Relaxed surfaces of LaNb2O6 (C2/m)

Miller indices refer to the conventional cell with roughly a = 9.8 Å, b = 4.1 Å, c = 7.3 Å, beta = 115.4°. A slab's termination, or an adsorbate's site, needn't be the most stable one. Unless it was free, the lattice is the bulk crystal's, which may come from another functional.

A (110) slab (3 La, 6 Nb and 18 O atoms), relaxed in r2SCAN:
27
Lattice="5.2189 0 0 -2.3855 6.6687 0 0 0 25.5336" pbc="T T F"
O 2.896 6.135 7.738
O 2.194 3.257 8.054
Nb 3.501 4.634 8.523
O 0.11 5.092 8.839
O -0.64 2.664 8.922
La 3.644 0.474 9.286
Nb 1.002 3.22 9.591
O 2.58 4.823 10.13
O 1.646 1.571 10.242
O 0.527 3.841 11.409
O 3.812 0.179 11.539
Nb 2.005 5.093 12.258
O 3.109 3.471 12.612
La 2.054 1.345 12.767
O -1.387 5.887 12.922
Nb -0.283 4.265 13.275
O 0.295 2.51 13.995
O 1.195 5.518 14.125
O 2.461 1.119 15.292
O -0.859 4.536 15.404
Nb 0.719 6.138 15.942
La 0.463 2.215 16.248
O 4.747 0.026 16.611
O 1.612 4.266 16.695
Nb 3.44 4.724 17.011
O -0.472 6.102 17.479
O 4.044 3.224 17.796

A (113) slab (7 La, 14 Nb and 42 O atoms), relaxed in r2SCAN:
63
Lattice="5.2189 0 0 -1.9144 14.0538 0 0 0 29.6999" pbc="T T F"
O 1.239 11.746 8.093
O 4.097 0.773 8.279
Nb 2.554 12.921 8.418
O -1.413 12.032 9.47
La 0.215 10.234 9.614
O 2.181 8.836 9.692
Nb 3.271 1.37 9.905
O 1.61 0.717 9.956
O 2.98 3.262 10.205
O 2.914 6.121 10.277
Nb 2.785 7.84 11.094
O -0.672 8.529 11.144
O 0.44 3.978 11.328
Nb 2.117 4.62 11.278
O 4.101 0.942 11.51
O 0.483 11.385 11.561
La -1.153 13.259 11.597
O 1.313 6.525 12.111
O 1.75 9.045 12.384
O 2.749 4.163 12.971
O 3.759 7.047 13.039
Nb 0.241 7.815 13.065
O 2.968 11.788 13.058
La 4.748 2.658 13.182
O 1.094 0.886 13.27
Nb 1.175 10.885 13.288
O -0.326 9.568 13.963
O 0.336 12.598 13.998
O 3.53 1.262 14.743
Nb -1.236 11.316 14.739
La 2.856 5.81 14.85
O 0.836 7.239 14.756
O -0.342 4.382 14.944
Nb 1.73 0.305 14.96
O 2.183 10.359 14.956
O 0.82 2.053 15.737
O -1.757 13.077 15.702
Nb 4.538 0.736 16.412
O -0.6 10.735 16.43
La 0.965 8.963 16.518
Nb 0.253 3.806 16.635
O 0.831 13.886 16.642
O 1.954 4.574 16.661
O 2.963 7.458 16.729
O 3.963 2.576 17.316
O 4.4 5.096 17.589
O 0.011 0.236 18.139
La -0.267 12.416 18.103
O 1.612 10.679 18.19
Nb 3.596 7.001 18.422
O 0.054 7.643 18.371
O 1.166 3.092 18.556
Nb 2.928 3.781 18.605
O 2.799 5.5 19.423
O 2.733 8.359 19.495
O -1.116 10.904 19.744
Nb 2.442 10.251 19.795
O 3.532 2.785 20.008
La 0.279 1.387 20.086
O -0.007 13.643 20.23
Nb 1.245 12.754 21.282
O 1.616 10.848 21.421
O 2.56 13.929 21.607

A (112) slab (5 La, 10 Nb and 30 O atoms), relaxed in r2SCAN:
45
Lattice="5.2189 0 0 -0.3318 10.8843 0 0 0 27.5082" pbc="T T F"
O 2.854 7.661 7.919
O 3.832 10.655 8.246
Nb 4.157 8.819 8.375
O 3.833 4.864 9.263
La 1.752 6.097 9.263
O 0.258 7.995 9.402
O 4.521 2.091 9.461
Nb 3.596 0.395 10.014
O 1.53 10.801 10.092
Nb 4.412 3.635 10.496
O 0.979 4.304 10.619
O 2.903 2.255 11.312
O 2.167 7.117 11.311
La 0.682 9.079 11.562
O 3.996 10.639 11.64
O 3.374 4.708 11.945
O 0.101 2.738 12.353
Nb 1.856 3.379 12.419
O 4.657 7.295 12.842
Nb 2.939 6.461 12.912
O 0.925 10.499 13.517
O 1.45 5.081 13.598
La 4.439 1.064 13.754
O 1.877 7.933 13.91
O 2.403 2.514 13.991
Nb 0.389 6.552 14.597
O 3.889 5.718 14.666
Nb 1.471 9.634 15.089
O 3.226 10.276 15.155
O -0.046 8.305 15.563
O 4.55 2.374 15.868
La 2.645 3.934 15.946
O 1.161 5.896 16.197
O 0.424 10.758 16.196
O 2.349 8.71 16.889
Nb 4.134 9.378 17.012
O 1.798 2.212 17.416
Nb 0.063 1.734 17.494
O 4.357 0.038 18.047
O 3.069 5.019 18.106
La 1.575 6.917 18.245
O 4.714 8.15 18.245
Nb 4.389 4.194 19.134
O 4.715 2.358 19.262
O 0.474 5.352 19.59

A (11-2) slab (5 La, 10 Nb and 30 O atoms), relaxed in r2SCAN with the first 16 atoms held:
45
Lattice="5.2189 0 0 0.7798 9.0881 0 0 0 28.8441" pbc="T T F"
Nb 5.286 2.811 11.918
O 1.816 2.684 12.82
O 4.623 4.258 12.917
O 4.382 1.539 13.225
O 2.868 8.865 13.25
O 2.627 6.146 13.557
O 5.433 7.72 13.654
Nb 3.704 0.221 14.621
La 2.833 3.907 14.588
Nb 1.963 7.593 14.556
O 0.234 0.093 15.523
O 3.04 1.668 15.619
O 3.579 8.036 15.927
O 1.285 6.275 15.952
O 1.044 3.555 16.259
O 3.851 5.129 16.356
O 2.593 3.88 8.111
O 5.298 4.846 8.106
O 2.056 7.041 8.066
O 4.731 1.867 8.349
Nb 4.209 3.541 8.926
Nb 1.695 5.519 9
La 0.904 8.833 9.189
O 3.25 5.171 10.134
O 0.909 6.728 10.341
O 0.522 3.9 10.453
O 4.154 8.725 10.724
O 3.675 2.378 10.754
O 0.997 1.085 10.957
Nb 2.693 1.021 11.783
La 4.338 6.386 11.787
La 1.384 1.347 17.239
Nb 0.475 5.02 17.254
Nb 2.875 6.635 17.256
O 2.199 8.153 18.323
O 4.615 6.485 18.355
O 5.309 3.408 18.748
O 1.85 5.4 18.717
O 2.708 2.624 18.838
La 0.724 7.373 19.898
O 4.66 0.662 20.12
Nb 4.189 2.43 20.074
Nb 1.533 3.935 20.232
O 0.952 5.381 21.175
O 2.972 3.182 21.339

A (31-1) slab (5 La, 10 Nb and 30 O atoms), relaxed in r2SCAN:
45
Lattice="7.0826 0 0 2.924 7.1921 0 0 0 28.2627" pbc="T T F"
O 4.997 6.061 7.917
O 4.608 0.596 8.163
O 7.725 4.693 8.48
La 9.593 6.481 8.808
Nb 3.033 0.308 9.015
Nb 6.061 4.874 9.126
O 1.13 0.951 9.341
O 3.839 4.765 9.932
O 6.432 6.168 10.549
O 3.469 1.81 10.572
O 5.929 3.401 10.557
O 6.006 0.132 11.005
Nb 4.022 3.555 11.321
La 7.708 2.021 11.392
Nb 4.304 0.323 11.785
O 2.238 3.754 11.965
O 2.176 0.422 12.564
O 4.839 2.005 12.761
O 4.679 4.592 12.967
O 7.209 6.318 13.268
O 7.208 2.924 13.709
Nb 5.114 6.347 13.919
La 8.823 4.693 14.131
Nb 5.45 3.039 14.344
O 3.356 6.461 14.553
O 3.355 3.067 14.995
O 5.885 4.793 15.296
O 2.801 0.188 15.502
O 5.464 1.772 15.699
O 8.326 5.631 16.298
Nb 3.336 1.87 16.477
La 7.015 0.173 16.871
Nb 6.542 5.831 16.942
O 1.634 2.062 17.258
O 4.171 0.383 17.69
O 4.132 3.218 17.714
O 4.635 5.984 17.705
O 6.725 4.62 18.33
O 6.51 1.242 18.922
Nb 4.503 4.511 19.137
Nb 4.607 1.885 19.248
La 8.053 2.904 19.455
O 2.84 4.692 19.783
O 3.032 1.598 20.1
O 5.567 3.325 20.346

A (31-1) slab (7 La, 14 Nb and 42 O atoms), relaxed in r2SCAN:
63
Lattice="7.0826 0 0 2.924 7.1921 0 0 0 33.2951" pbc="T T F"
O 5.079 5.951 8.005
O 4.577 0.539 8.198
O 7.77 4.591 8.486
La 9.606 6.447 8.837
Nb 3.049 0.269 9.118
Nb 6.126 4.75 9.177
O 1.134 0.898 9.331
O 3.834 4.817 10.023
O 3.393 1.848 10.54
O 5.876 3.26 10.458
O 6.577 6.021 10.533
O 5.999 0.175 10.987
La 7.721 1.965 11.42
Nb 3.958 3.554 11.358
Nb 4.284 0.33 11.727
O 2.212 3.741 12.047
O 2.182 0.3 12.388
O 4.742 2.014 12.771
O 4.76 4.575 12.884
O 7.235 6.332 13.244
O 7.162 2.808 13.758
Nb 5.163 6.355 13.91
Nb 5.378 3.121 14.32
La 8.735 4.639 14.259
O 3.389 6.431 14.493
O 3.458 3.241 15.056
O 5.96 4.846 15.181
O 2.789 0.452 15.261
O 5.419 1.906 15.792
O 8.334 5.907 16.265
La 7.066 0.472 16.648
Nb 3.442 1.869 16.572
Nb 6.53 6.267 16.724
O 1.639 2.229 17.031
O 4.553 6.229 17.504
O 4.26 0.491 18.034
O 4.013 3.29 18.114
O 6.514 4.895 18.239
O 6.584 1.705 18.802
La 8.32 3.496 19.036
Nb 4.594 5.014 18.975
Nb 4.809 1.78 19.386
O 2.81 5.328 19.537
O 2.738 1.803 20.051
O 5.212 3.56 20.411
O 5.23 6.121 20.524
O 4.867 0.643 20.907
O 7.761 4.394 21.249
Nb 2.764 0.614 21.568
Nb 6.015 4.582 21.937
La 9.335 6.171 21.875
O 1.049 0.769 22.308
O 3.396 2.115 22.762
O 4.096 4.876 22.838
O 6.58 6.288 22.755
O 6.139 3.319 23.272
O 5.915 0.045 23.965
Nb 3.846 3.386 24.119
Nb 4 0.674 24.177
La 7.449 1.688 24.458
O 2.203 3.545 24.809
O 2.472 0.404 25.097
O 4.894 2.184 25.29

A (011) slab (7 La, 14 Nb and 42 O atoms), relaxed in r2SCAN:
63
Lattice="8.3078 0 0 -3.5599 8.9307 0 0 0 28.5094" pbc="T T F"
O 5.17 0.588 7.901
O 0.603 6.717 7.913
O 3.459 2.743 8.748
Nb 1.68 7.847 8.88
La -0.597 5.187 9.198
Nb 5.109 1.852 9.342
O 6.331 3.226 9.34
O 1.012 1.465 9.576
O 3.312 6.896 9.639
O 1.331 4.369 10.031
Nb 2.208 2.672 10.174
O 6.065 0.437 10.279
O 0.848 6.94 10.549
O 3.826 1.623 10.936
La 4.679 8.736 10.957
O 3.584 4.307 11.214
Nb 2.579 5.868 11.151
O -1.465 5.725 11.267
O -1.472 8.487 11.956
O 1.636 2.295 12.148
O 3.761 6.84 12.322
Nb -0.299 6.858 12.341
Nb 3.139 1.093 12.776
La 5.406 4.451 12.751
O 1.36 5.686 12.774
O 0.776 8.451 13.007
O 7.767 0.775 13.064
O 4.355 2.369 13.576
O -0.762 3.715 13.67
Nb 0.485 2.11 13.983
O -1.476 6.444 13.956
La 2.759 8.138 14.255
Nb 0.286 5.236 14.526
O 2.247 0.901 14.553
O 1.533 3.63 14.839
O 4.724 4.976 14.934
O 1.312 6.57 15.445
O 4.743 7.825 15.502
O -0.589 1.66 15.736
Nb -2.368 6.253 15.733
La 3.673 2.894 15.758
Nb 1.07 0.487 16.169
O 5.318 0.505 16.188
O -0.865 5.05 16.361
O -1.317 7.789 16.553
O 2.236 1.62 17.243
O 5.495 3.038 17.296
Nb 6.5 1.477 17.358
O 5.253 5.722 17.573
La 0.84 7.54 17.553
O -0.077 0.405 17.961
O 3.014 6.908 18.23
Nb -1.437 4.674 18.335
O -0.56 2.976 18.478
O 5.767 0.449 18.87
O -0.241 5.88 18.933
O 2.747 4.12 19.169
Nb 3.97 5.493 19.168
La 1.368 2.159 19.312
Nb 3.839 8.429 19.629
O 5.619 4.602 19.762
O 0.168 0.628 20.596
O 3.909 6.758 20.608

A (011) slab (10 La, 20 Nb and 60 O atoms), relaxed in r2SCAN:
90
Lattice="8.3078 0 0 -3.5599 8.9307 0 0 0 33.692" pbc="T T F"
O 0.612 6.702 7.939
O 5.202 0.564 7.993
O 3.561 2.702 8.776
Nb 1.715 7.799 8.901
La -0.57 5.156 9.277
O 1.108 1.409 9.517
Nb 5.166 1.813 9.478
O 3.335 6.829 9.537
O 6.394 3.178 9.562
O 1.398 4.339 10.012
Nb 2.272 2.62 10.173
O 6.085 0.341 10.348
O 0.895 6.937 10.555
O 3.868 1.614 11.002
La 4.773 8.787 11.014
Nb 2.655 5.819 11.092
O 3.643 4.262 11.189
O -1.399 5.748 11.308
O -1.446 8.503 12.043
O 1.579 2.266 12.092
O 3.91 6.771 12.195
Nb -0.22 6.919 12.377
La 5.445 4.435 12.758
O 1.503 5.745 12.782
Nb 3.111 1.159 12.943
O 7.756 0.67 13.127
O 0.782 8.449 13.173
O -0.708 3.643 13.572
O 4.207 2.502 13.694
Nb 0.534 2.018 13.936
O -1.424 6.348 14.014
La 2.816 7.736 14.2
Nb 0.309 5.172 14.43
O 2.232 0.826 14.7
O 1.528 3.556 14.763
O 4.559 5.243 14.814
O 4.827 7.885 15.431
O 1.416 6.276 15.527
Nb -2.456 6.359 15.743
O -0.415 1.61 15.752
La 3.508 3.392 16.008
O -0.886 5.022 16.246
O 2.102 8.871 16.337
Nb 1.226 0.537 16.374
O -1.319 7.759 16.684
O 5.635 2.863 17.008
Nb 6.65 1.154 17.318
O 2.214 1.751 17.355
O 5.202 5.6 17.446
La 0.808 7.229 17.684
O -0.016 0.081 17.94
Nb -1.536 4.263 17.949
O 2.9 4.345 18.165
O -0.51 2.737 18.261
O -0.243 5.379 18.878
O 2.789 7.066 18.929
O 5.645 0.866 18.992
Nb 4.007 5.45 19.262
La 1.5 2.885 19.492
O 5.74 4.273 19.678
Nb 3.782 8.604 19.756
O 0.11 8.12 19.998
O 5.024 6.979 20.12
O 3.534 2.172 20.519
O 0.12 1.021 20.565
Nb 4.765 0.532 20.749
O 2.813 4.876 20.91
La -1.129 6.187 20.934
Nb 4.537 3.703 21.314
O 0.406 3.85 21.497
O 5.762 2.119 21.649
O 2.737 8.356 21.6
O 5.715 4.874 22.384
O 0.674 6.36 22.503
Nb 1.662 4.803 22.6
O 4.009 0.077 22.69
La -0.457 1.835 22.678
O 3.421 3.685 23.137
O 1.792 1.35 23.344
Nb 2.044 8.002 23.519
O 2.918 6.283 23.68
O -2.078 7.444 24.13
O 6.768 0.282 24.175
O 0.981 3.793 24.155
Nb -0.85 8.809 24.214
La 4.886 5.466 24.415
Nb 2.601 2.823 24.791
O 0.755 7.919 24.916
O 2.674 1.127 25.699
O 3.704 3.92 25.753
